Relaxed structures: Pnma LaGaO3(001) on Pm-3m Na3OCl(110)

2 cells of LaGaO3(001) on 3 of Na3OCl(110), with [010] along [1-11]; the film is strained by −1.1% and −1.2% in the plane and +1.0% along its normal. The learned potential PET-MAD placed the film on the substrate, for up to three pairs of terminations. DFT then relaxed up to 6 Å on each side of the interface, with the rest of the substrate held and the rest of the film rigid, and the same atoms of each slab alone.

The interface (18 Cl, 28 Ga, 28 La, 54 Na and 102 O atoms), relaxed in r2SCAN+rVV10:
230
Lattice="4.4327 6.2688 0 -8.8654 6.2688 0 0 0 51.84" pbc="T T F"
Na -2.212 1.95 6.785
Na -6.645 8.219 6.785
Na -2.212 8.219 6.785
Na -4.428 5.987 7.631
Na 0.005 5.987 7.631
Na -4.428 12.255 7.631
Cl -4.43 3.15 7.826
Cl 0.003 3.15 7.826
O -6.646 6.33 7.801
O -2.213 6.33 7.801
O 2.22 6.33 7.801
Cl -4.429 9.419 7.826
Na -2.213 4.523 9.151
Na 2.22 4.523 9.151
Na -2.213 10.792 9.151
Na -6.651 7.558 9.635
Na -2.218 7.558 9.635
Na 2.214 7.558 9.635
O -2.215 3.117 10.909
Na -4.43 3.158 10.915
Na 0.003 3.158 10.915
O -6.647 9.385 10.909
Na -4.43 9.427 10.915
O -2.215 9.385 10.909
Cl -4.435 6.247 11.007
Cl -0.003 6.247 11.007
Cl -4.435 12.516 11.007
Na -2.216 1.567 12.507
Na -6.649 4.702 12.507
Na -2.216 4.702 12.507
Na 2.216 4.702 12.507
Na -6.649 7.836 12.507
Na -2.216 7.836 12.507
Na 0 0 14.074
Cl -4.433 3.134 14.074
Cl 0 3.134 14.074
O -6.649 6.269 14.074
Na -4.433 6.269 14.074
O -2.216 6.269 14.074
Na 0 6.269 14.074
O 2.216 6.269 14.074
Cl -4.433 9.403 14.074
Na -2.216 1.567 15.641
Na -6.649 4.702 15.641
Na -2.216 4.702 15.641
Na 2.216 4.702 15.641
Na -6.649 7.836 15.641
Na -2.216 7.836 15.641
Cl 0 0 17.208
Na -4.433 3.134 17.208
O -2.216 3.134 17.208
Na 0 3.134 17.208
O 2.216 3.134 17.208
Cl -4.433 6.269 17.208
Cl 0 6.269 17.208
Na -4.433 9.403 17.208
O -2.216 9.403 17.208
Na -2.216 1.567 18.775
Na -6.649 4.702 18.775
Na -2.216 4.702 18.775
Na 2.216 4.702 18.775
Na -6.649 7.836 18.775
Na -2.216 7.836 18.775
Cl -4.401 9.376 20.14
Na -0.004 0.121 20.33
O -6.677 6.287 20.317
Na -4.447 6.298 20.28
Na 0.01 6.194 20.395
O 2.217 6.232 20.365
O -2.206 6.261 20.402
Cl 0.029 9.359 20.362
Cl -0.226 3.156 20.566
Na -2.23 10.778 21.66
Na 2.58 4.549 21.826
Na -2.278 7.923 21.877
Na 2.161 7.687 22.031
Na -6.75 7.819 22.028
Na -2.236 4.83 22.118
Cl -4.63 6.114 23.012
Cl -0.032 0.335 23.286
O -2.554 9.472 23.428
O -6.467 9.467 23.547
Cl 0.278 6.488 23.715
Na -4.491 8.659 23.938
Na 0.291 3.332 24.124
Na -6.863 5.148 24.305
Na 2.679 5.066 24.729
Na -1.056 8.61 24.656
O -1.961 3.861 25.037
Na -3.607 5.271 25.164
O -1.471 1.044 26.326
O 0.874 4.345 26.274
O -5.766 4.474 26.288
O -3.714 7.4 26.319
La -1.253 3.359 26.948
O -1.018 8.008 26.896
O -5.249 10.953 26.893
La 0.981 6.51 27.171
La -3.323 9.6 27.34
Ga -0.22 0.238 27.425
O 1.156 1.709 27.448
Ga 2.086 3.491 27.389
Ga -4.636 3.454 27.469
La -5.644 6.577 27.464
Ga -2.372 6.663 27.459
O -3.378 4.96 27.616
O 1.013 8.649 28.547
O -7.788 5.533 28.561
O -0.995 5.862 28.568
O -5.428 8.902 28.572
O 1.365 4.298 28.959
O 3.283 6.957 29.017
O -3.093 7.508 28.982
O -1.249 10.099 28.983
O -1.103 3.339 29.778
O -5.476 6.431 29.809
Ga -2.263 1.829 30.102
La 0.944 1.886 30.098
Ga -0.065 4.93 30.096
La -3.381 4.961 30.127
La 3.331 4.887 30.177
Ga -6.713 4.958 30.177
La -1.047 8.006 30.18
Ga -4.497 8.084 30.182
O 0.976 6.567 30.491
O -3.497 9.731 30.515
O -3.322 2.899 31.394
O -1.413 5.567 31.411
O -7.74 6.067 31.399
O -5.875 8.675 31.414
O -1.13 1.32 31.689
O 0.811 4.019 31.658
O -5.564 4.44 31.69
O -3.619 7.159 31.677
O 3.247 4.965 32.526
O -1.186 8.1 32.526
Ga -0.048 0.241 32.927
Ga -4.481 3.375 32.927
La -1.225 3.424 32.909
Ga 2.168 3.375 32.926
Ga -2.265 6.51 32.926
La 1.127 6.457 32.949
La -5.658 6.559 32.909
La -3.305 9.591 32.949
O 1.086 1.787 33.328
O -3.347 4.922 33.328
O -0.924 5.913 34.226
O 0.974 8.557 34.209
O -5.356 9.047 34.226
O -3.458 11.692 34.209
O 1.292 4.347 34.411
O 3.191 6.991 34.429
O -3.141 7.481 34.411
O -1.242 10.125 34.429
O -1.131 3.355 35.309
O -5.563 6.49 35.309
Ga -2.265 1.808 35.711
La 0.99 1.856 35.73
Ga -6.698 4.942 35.711
Ga -0.049 4.943 35.711
La 3.343 4.891 35.691
La -3.443 4.991 35.73
La -1.09 8.025 35.691
Ga -4.482 8.077 35.711
O 1.03 6.531 36.112
O -3.402 9.666 36.112
O -3.29 2.894 36.989
O -1.393 5.539 37.007
O -7.723 6.029 36.989
O -5.826 8.674 37.007
O -1.073 1.328 37.214
O 0.823 3.972 37.197
O -5.505 4.462 37.214
O -3.61 7.106 37.197
O 3.247 4.965 38.092
O -1.186 8.1 38.092
Ga -0.048 0.241 38.494
Ga -4.481 3.375 38.494
La -1.225 3.424 38.476
Ga 2.168 3.375 38.493
Ga -2.265 6.51 38.493
La 1.127 6.457 38.515
La -5.658 6.559 38.476
La -3.305 9.591 38.515
O 1.086 1.787 38.895
O -3.347 4.922 38.895
O -0.924 5.913 39.792
O 0.974 8.557 39.775
O -5.356 9.047 39.792
O -3.458 11.692 39.775
O 1.304 4.359 39.983
O 3.181 6.982 39.996
O -3.128 7.493 39.983
O -1.252 10.116 39.996
O -1.073 3.313 40.913
O -5.506 6.447 40.913
Ga -2.267 1.794 41.28
La 0.965 1.873 41.278
Ga -6.7 4.929 41.28
Ga -0.042 4.947 41.282
La 3.308 4.913 41.323
La -3.468 5.008 41.278
La -1.125 8.047 41.323
Ga -4.475 8.081 41.282
O 0.968 6.571 41.683
O -3.465 9.706 41.683
O -3.331 2.914 42.44
O -1.448 5.57 42.447
O -7.764 6.048 42.44
O -5.88 8.705 42.447
O -1.126 1.194 42.827
O 0.908 4.068 42.823
O -5.559 4.328 42.827
O -3.525 7.203 42.823
Ga -4.291 3.324 44.028
O 3.167 5.015 43.976
Ga -2.156 6.341 44.033
Ga -8.723 6.459 44.028
O -1.266 8.15 43.976
Ga -6.589 9.476 44.033
La -1.164 3.377 44.127
La -5.597 6.511 44.127
La 1.08 6.49 44.099
La -3.353 9.624 44.099
O 0.832 1.967 44.489
O -3.601 5.101 44.489
O -3.054 2.311 45.049
O -7.487 5.445 45.049
O -0.785 5.515 45.054
O -5.218 8.649 45.054

The strained slab of Pnma LaGaO3(001) alone (28 Ga, 28 La and 84 O atoms), relaxed in r2SCAN+rVV10:
140
Lattice="4.4327 6.2688 0 -8.8654 6.2688 0 0 0 32" pbc="T T F"
O -1.481 1.295 6.674
O -5.914 4.43 6.674
O 0.684 4.36 6.671
O -3.749 7.494 6.671
O -0.956 7.924 7.256
O -5.389 11.057 7.256
La -1.198 3.393 7.604
La -5.631 6.528 7.605
La 1.053 6.503 7.58
La -3.38 9.637 7.58
Ga -0.247 0.289 7.688
O 1.146 1.737 7.74
Ga -4.68 3.423 7.688
Ga 2.045 3.533 7.686
O -3.286 4.871 7.74
Ga -2.388 6.667 7.686
O -3.401 2.429 8.864
O -7.834 5.563 8.863
O -1.025 5.793 8.868
O -5.458 8.928 8.868
O 1.338 4.296 9.278
O 3.235 6.972 9.283
O -3.095 7.43 9.278
O -1.197 10.107 9.283
O -1.071 3.304 10.037
O -5.504 6.439 10.037
Ga -2.272 1.817 10.432
La 1.013 1.834 10.378
Ga -0.068 4.931 10.43
La 3.358 4.874 10.437
Ga -6.705 4.952 10.432
La -3.42 4.968 10.378
La -1.075 8.009 10.437
Ga -4.501 8.066 10.43
O 0.957 6.572 10.775
O -3.476 9.706 10.774
O -3.303 2.909 11.686
O -1.434 5.536 11.695
O -7.736 6.044 11.685
O -5.867 8.671 11.695
O -1.124 1.306 11.965
O 0.801 4.01 11.954
O -5.557 4.441 11.965
O -3.632 7.144 11.954
O 3.244 4.956 12.807
O -1.189 8.091 12.807
Ga -0.051 0.232 13.209
Ga -4.484 3.367 13.209
La -1.228 3.416 13.191
Ga 2.165 3.367 13.208
La 1.125 6.448 13.23
Ga -2.268 6.501 13.208
La -5.661 6.55 13.191
La -3.308 9.583 13.23
O 1.083 1.779 13.61
O -3.35 4.913 13.61
O -0.926 5.904 14.507
O 0.972 8.549 14.49
O -5.359 9.039 14.507
O -3.461 11.683 14.49
O 1.289 4.338 14.693
O 3.188 6.982 14.711
O -3.143 7.473 14.693
O -1.244 10.116 14.711
O -1.133 3.347 15.591
O -5.566 6.481 15.591
Ga -2.268 1.799 15.992
La 0.988 1.848 16.012
Ga -6.701 4.934 15.992
Ga -0.052 4.934 15.993
La 3.34 4.882 15.973
La -3.445 4.982 16.012
La -1.093 8.017 15.973
Ga -4.484 8.069 15.993
O 1.028 6.523 16.394
O -3.405 9.657 16.394
O -3.293 2.886 17.271
O -1.396 5.531 17.289
O -7.726 6.02 17.271
O -5.829 8.665 17.289
O -1.076 1.319 17.496
O 0.82 3.963 17.478
O -5.508 4.453 17.496
O -3.612 7.097 17.478
O 3.244 4.956 18.374
O -1.189 8.091 18.374
Ga -0.051 0.232 18.776
Ga -4.484 3.367 18.776
La -1.228 3.416 18.757
Ga 2.165 3.367 18.775
La 1.125 6.448 18.797
Ga -2.268 6.501 18.775
La -5.661 6.55 18.757
La -3.308 9.583 18.797
O 1.083 1.779 19.176
O -3.35 4.913 19.176
O -0.926 5.904 20.074
O 0.972 8.549 20.057
O -5.359 9.039 20.074
O -3.461 11.683 20.057
O 1.302 4.35 20.264
O 3.178 6.973 20.278
O -3.131 7.484 20.264
O -1.254 10.107 20.278
O -1.076 3.304 21.195
O -5.508 6.439 21.195
Ga -2.27 1.786 21.562
La 0.962 1.865 21.56
Ga -6.702 4.92 21.562
Ga -0.045 4.938 21.563
La 3.305 4.904 21.605
La -3.47 4.999 21.56
La -1.127 8.039 21.605
Ga -4.478 8.072 21.563
O 0.965 6.563 21.965
O -3.468 9.697 21.965
O -3.334 2.905 22.721
O -1.45 5.562 22.729
O -7.767 6.04 22.721
O -5.883 8.696 22.729
O -1.129 1.185 23.109
O 0.905 4.06 23.105
O -5.561 4.319 23.109
O -3.527 7.194 23.105
Ga -4.293 3.316 24.31
O 3.164 5.007 24.258
Ga -2.159 6.332 24.314
Ga -8.726 6.45 24.31
O -1.269 8.141 24.258
Ga -6.592 9.467 24.314
La -1.167 3.368 24.409
La -5.6 6.503 24.409
La 1.077 6.481 24.381
La -3.355 9.616 24.381
O 0.829 1.958 24.771
O -3.604 5.092 24.771
O -3.057 2.302 25.331
O -7.489 5.436 25.331
O -0.788 5.506 25.336
O -5.22 8.641 25.336

The interface (18 Cl, 28 Ga, 28 La, 54 Na and 102 O atoms), relaxed in r2SCAN+rVV10:
230
Lattice="4.4327 6.2688 0 -8.8654 6.2688 0 0 0 51.84" pbc="T T F"
Na -2.212 1.95 6.633
Na -6.645 8.219 6.633
Na -2.212 8.219 6.633
Na -4.428 5.987 7.479
Na 0.005 5.987 7.479
Na -4.428 12.255 7.479
O -6.646 6.33 7.649
O -2.213 6.33 7.649
O 2.22 6.33 7.649
Cl -4.43 3.15 7.674
Cl 0.003 3.15 7.674
Cl -4.429 9.419 7.674
Na -2.213 4.523 8.999
Na 2.22 4.523 8.999
Na -2.213 10.792 8.999
Na -6.651 7.558 9.483
Na -2.218 7.558 9.483
Na 2.214 7.558 9.483
O -2.215 3.117 10.758
Na -4.43 3.158 10.763
Na 0.003 3.158 10.763
O -6.647 9.385 10.758
Na -4.43 9.427 10.763
O -2.215 9.385 10.758
Cl -4.435 6.247 10.856
Cl -0.003 6.247 10.856
Cl -4.435 12.516 10.856
Na -2.216 1.567 12.355
Na -6.649 4.702 12.355
Na -2.216 4.702 12.355
Na 2.216 4.702 12.355
Na -6.649 7.836 12.355
Na -2.216 7.836 12.355
Na 0 0 13.922
Cl -4.433 3.134 13.922
Cl 0 3.134 13.922
O -6.649 6.269 13.922
Na -4.433 6.269 13.922
O -2.216 6.269 13.922
Na 0 6.269 13.922
O 2.216 6.269 13.922
Cl -4.433 9.403 13.922
Na -2.216 1.567 15.49
Na -6.649 4.702 15.49
Na -2.216 4.702 15.49
Na 2.216 4.702 15.49
Na -6.649 7.836 15.49
Na -2.216 7.836 15.49
Cl 0 0 17.057
Na -4.433 3.134 17.057
O -2.216 3.134 17.057
Na 0 3.134 17.057
O 2.216 3.134 17.057
Cl -4.433 6.269 17.057
Cl 0 6.269 17.057
Na -4.433 9.403 17.057
O -2.216 9.403 17.057
Na -2.216 1.567 18.624
Na -6.649 4.702 18.624
Na -2.216 4.702 18.624
Na 2.216 4.702 18.624
Na -6.649 7.836 18.624
Na -2.216 7.836 18.624
Cl -0.028 3.126 20.048
Na -0.003 6.345 20.109
Cl -4.307 9.403 20.076
O -6.655 6.221 20.216
O 2.192 6.275 20.198
Na -4.425 6.425 20.243
Cl -0.028 9.344 20.176
Na -4.462 12.366 20.187
O -2.2 6.282 20.258
Na -2.287 4.481 21.591
Na -1.973 10.737 21.607
Na 1.898 4.651 21.688
Na -7.048 7.757 21.772
Na -2.065 1.535 21.897
Na -1.948 7.642 22.076
Na -4.568 9.081 22.779
Cl 4.297 6.211 23.09
Cl -4.463 6.251 23.066
O -6.644 9.355 23.199
O -2.018 3.269 23.403
Cl 0.108 6.217 23.414
O -2.514 9.388 23.74
Na 0.127 3.016 23.889
Na -6.762 5.506 24.183
Na -2.315 5.193 24.415
Na 0.853 8.524 24.443
Na 2.535 4.708 24.591
La -2.949 8.941 25.823
O -3.056 6.51 26.107
O 0.932 3.914 26.284
O -6.861 5.046 26.34
O -2.728 1.932 26.507
O 3.48 5.063 26.69
O -5.021 8.423 27.03
O -0.959 7.874 27.059
Ga -6.622 9.222 27.172
Ga -3.847 12.058 27.33
La -5.051 6.067 27.373
La -0.877 2.898 27.464
La 1.491 6.076 27.453
Ga -1.958 6.278 27.549
O -7.711 7.599 27.538
Ga 0.361 9.075 27.619
O -2.982 4.385 27.71
O -0.598 5.438 28.607
O -5.298 3.796 28.847
O 3.311 6.791 28.856
O 1.797 3.631 28.96
O -2.921 6.834 29.07
O -3.403 11.53 29.084
O 1.013 8.271 29.185
O -5.485 6.41 29.745
O -0.939 3.031 29.879
La -3.098 4.454 30.216
La -7.603 7.621 30.156
Ga -2.028 10.8 30.157
Ga 0.226 4.494 30.271
Ga 2.413 7.637 30.297
La -0.973 7.723 30.264
La -5.327 10.88 30.279
Ga -4.166 7.594 30.357
O 1.327 5.999 30.623
O -3.175 9.195 30.564
O -5.131 3.929 31.526
O -0.684 0.77 31.572
O -1.075 5.117 31.635
O -5.49 8.257 31.646
O 1.1 3.46 31.653
O -3.335 6.583 31.694
O -2.888 2.303 31.81
O -7.319 5.444 31.752
O -0.906 7.647 32.643
O -5.338 10.781 32.643
La -0.867 2.917 33.027
La -5.3 6.052 33.027
Ga -2.045 6.1 33.044
Ga -6.478 9.234 33.044
Ga 0.171 9.235 33.045
Ga -4.261 12.369 33.045
La 1.207 6.146 33.066
La -3.225 9.281 33.066
O -3.181 4.55 33.446
O -7.614 7.685 33.446
O 1.378 4.031 34.343
O 3.239 6.702 34.326
O -3.055 7.166 34.343
O -1.194 9.836 34.326
O -0.837 5.598 34.529
O 1.023 8.27 34.547
O -5.27 8.733 34.529
O -3.41 11.404 34.547
O -0.964 2.984 35.427
O -5.397 6.118 35.427
La -3.084 4.483 35.848
Ga 0.172 4.532 35.829
La -7.517 7.618 35.848
Ga -4.261 7.667 35.829
La -1.008 7.713 35.809
Ga 2.388 7.667 35.829
La -5.44 10.847 35.809
Ga -2.045 10.801 35.829
O 1.31 6.08 36.23
O -3.123 9.214 36.23
O -0.679 0.794 37.107
O 1.182 3.464 37.125
O -5.112 3.928 37.107
O -3.25 6.598 37.125
O -2.895 2.362 37.332
O -1.034 5.031 37.314
O -7.328 5.496 37.332
O -5.467 8.165 37.314
O -0.906 7.647 38.21
O -5.338 10.781 38.21
La -0.867 2.917 38.593
La -5.3 6.052 38.593
Ga -2.045 6.1 38.611
La 1.207 6.146 38.633
Ga -6.478 9.234 38.611
Ga 0.171 9.235 38.612
La -3.225 9.281 38.633
Ga -4.261 12.369 38.612
O -3.181 4.55 39.012
O -7.614 7.685 39.012
O 1.378 4.031 39.91
O 3.239 6.702 39.893
O -3.055 7.166 39.91
O -1.194 9.836 39.893
O -0.795 5.574 39.984
O -5.228 8.709 39.984
O 1.027 8.332 40.164
O -3.406 11.466 40.164
O -0.937 2.948 41.05
O -5.37 6.082 41.05
La -3.146 4.508 41.394
Ga 0.165 4.538 41.386
La -7.579 7.642 41.394
Ga -4.267 7.672 41.386
La -0.998 7.652 41.421
Ga 2.382 7.659 41.391
La -5.43 10.786 41.421
Ga -2.051 10.794 41.391
O 1.261 6.126 41.736
O -3.172 9.26 41.736
O -0.686 0.632 42.522
O -5.118 3.767 42.522
O -1.187 5.206 42.547
O -5.62 8.341 42.547
O 1.126 3.66 42.892
O -3.307 6.795 42.892
O -2.924 2.274 43.126
O -7.356 5.409 43.126
O -0.948 7.634 44.038
O -5.381 10.768 44.038
Ga -4.37 3.122 44.148
Ga -8.803 6.256 44.148
Ga -1.834 5.908 44.16
La 1.329 6.092 44.163
Ga -6.266 9.042 44.16
La -3.104 9.226 44.163
La -0.843 2.945 44.294
La -5.276 6.079 44.294
O -3.184 4.641 44.535
O -7.616 7.776 44.535
O -0.466 5.07 45.201
O 3.152 7.047 45.208
O -4.898 8.205 45.201
O -1.281 10.182 45.208

The strained slab of Pnma LaGaO3(001) alone (28 Ga, 28 La and 84 O atoms), relaxed in r2SCAN+rVV10:
140
Lattice="4.4327 6.2688 0 -8.8654 6.2688 0 0 0 32" pbc="T T F"
O -2.793 1.996 6.644
O 0.873 3.962 6.632
O -7.225 5.13 6.644
O -3.56 7.096 6.632
O -0.926 7.631 7.348
O -5.359 10.765 7.348
La 1.248 6.102 7.528
La -3.185 9.236 7.528
La -0.95 2.96 7.653
La -5.383 6.094 7.653
Ga -2.211 6.263 7.677
Ga 0.303 9.077 7.697
Ga -6.644 9.397 7.677
Ga -4.129 12.211 7.697
O -3.154 4.542 7.783
O -7.586 7.676 7.783
O 3.278 6.826 8.729
O -1.155 9.96 8.729
O -0.756 5.371 8.81
O -5.189 8.505 8.81
O 1.529 3.785 9.303
O -2.903 6.919 9.303
O 1.014 8.449 9.348
O -3.418 11.583 9.348
O -0.948 2.962 10.097
O -5.38 6.096 10.097
La -3.112 4.537 10.394
Ga 0.172 4.519 10.427
La -7.545 7.671 10.394
Ga -4.261 7.654 10.427
La -0.951 7.674 10.443
Ga 2.397 7.671 10.436
La -5.384 10.809 10.443
Ga -2.036 10.805 10.436
O 1.282 6.103 10.737
O -3.151 9.237 10.737
O -0.659 0.71 11.639
O -5.092 3.844 11.639
O -1.116 5.144 11.766
O -5.549 8.278 11.766
O 1.073 3.543 11.886
O -3.36 6.678 11.886
O -2.862 2.288 12.016
O -7.295 5.423 12.016
O -0.91 7.65 12.811
O -5.343 10.784 12.811
La -0.872 2.92 13.194
La -5.305 6.054 13.194
Ga -2.049 6.103 13.211
La 1.203 6.149 13.234
Ga -6.482 9.237 13.211
Ga 0.167 9.238 13.212
La -3.23 9.284 13.234
Ga -4.266 12.372 13.212
O -3.186 4.553 13.613
O -7.619 7.688 13.613
O 1.374 4.034 14.511
O 3.234 6.705 14.494
O -3.059 7.169 14.511
O -1.198 9.839 14.494
O -0.841 5.601 14.696
O 1.018 8.273 14.714
O -5.274 8.736 14.696
O -3.415 11.407 14.714
O -0.968 2.986 15.595
O -5.401 6.121 15.595
La -3.089 4.486 16.015
Ga 0.168 4.535 15.996
La -7.522 7.621 16.015
Ga -4.265 7.67 15.996
La -1.012 7.716 15.976
Ga 2.384 7.67 15.996
Ga -2.049 10.804 15.996
La -5.445 10.85 15.976
O 1.305 6.082 16.397
O -3.127 9.217 16.397
O -0.683 0.796 17.275
O 1.178 3.467 17.292
O -5.116 3.931 17.275
O -3.255 6.601 17.292
O -2.9 2.365 17.499
O -1.039 5.034 17.482
O -7.332 5.499 17.499
O -5.471 8.168 17.482
O -0.91 7.65 18.378
O -5.343 10.784 18.378
La -0.872 2.92 18.761
La -5.305 6.054 18.761
Ga -2.049 6.103 18.778
La 1.203 6.149 18.8
Ga -6.482 9.237 18.778
Ga 0.167 9.238 18.779
La -3.23 9.284 18.8
Ga -4.266 12.372 18.779
O -3.186 4.553 19.18
O -7.619 7.688 19.18
O 1.374 4.034 20.078
O 3.234 6.705 20.061
O -3.059 7.169 20.078
O -1.198 9.839 20.061
O -0.8 5.577 20.152
O -5.232 8.711 20.152
O 1.023 8.335 20.332
O -3.41 11.469 20.332
O -0.941 2.95 21.218
O -5.374 6.085 21.218
La -3.15 4.511 21.562
Ga 0.161 4.541 21.553
La -7.583 7.645 21.562
Ga -4.272 7.675 21.553
La -1.002 7.655 21.589
Ga 2.378 7.662 21.558
La -5.435 10.789 21.589
Ga -2.055 10.796 21.558
O 1.256 6.129 21.903
O -3.176 9.263 21.903
O -0.69 0.635 22.689
O -5.123 3.77 22.689
O -1.191 5.209 22.714
O -5.624 8.343 22.714
O 1.121 3.663 23.059
O -3.312 6.798 23.059
O -2.928 2.277 23.293
O -7.361 5.412 23.293
O -0.952 7.637 24.206
O -5.385 10.771 24.206
Ga -4.375 3.125 24.316
Ga -1.838 5.911 24.327
La 1.325 6.094 24.33
Ga -8.807 6.259 24.316
Ga -6.271 9.045 24.327
La -3.108 9.229 24.33
La -0.848 2.948 24.462
La -5.28 6.082 24.462
O -3.188 4.644 24.703
O -7.621 7.779 24.703
O -0.47 5.073 25.368
O 3.147 7.05 25.376
O -4.903 8.208 25.368
O -1.285 10.185 25.376
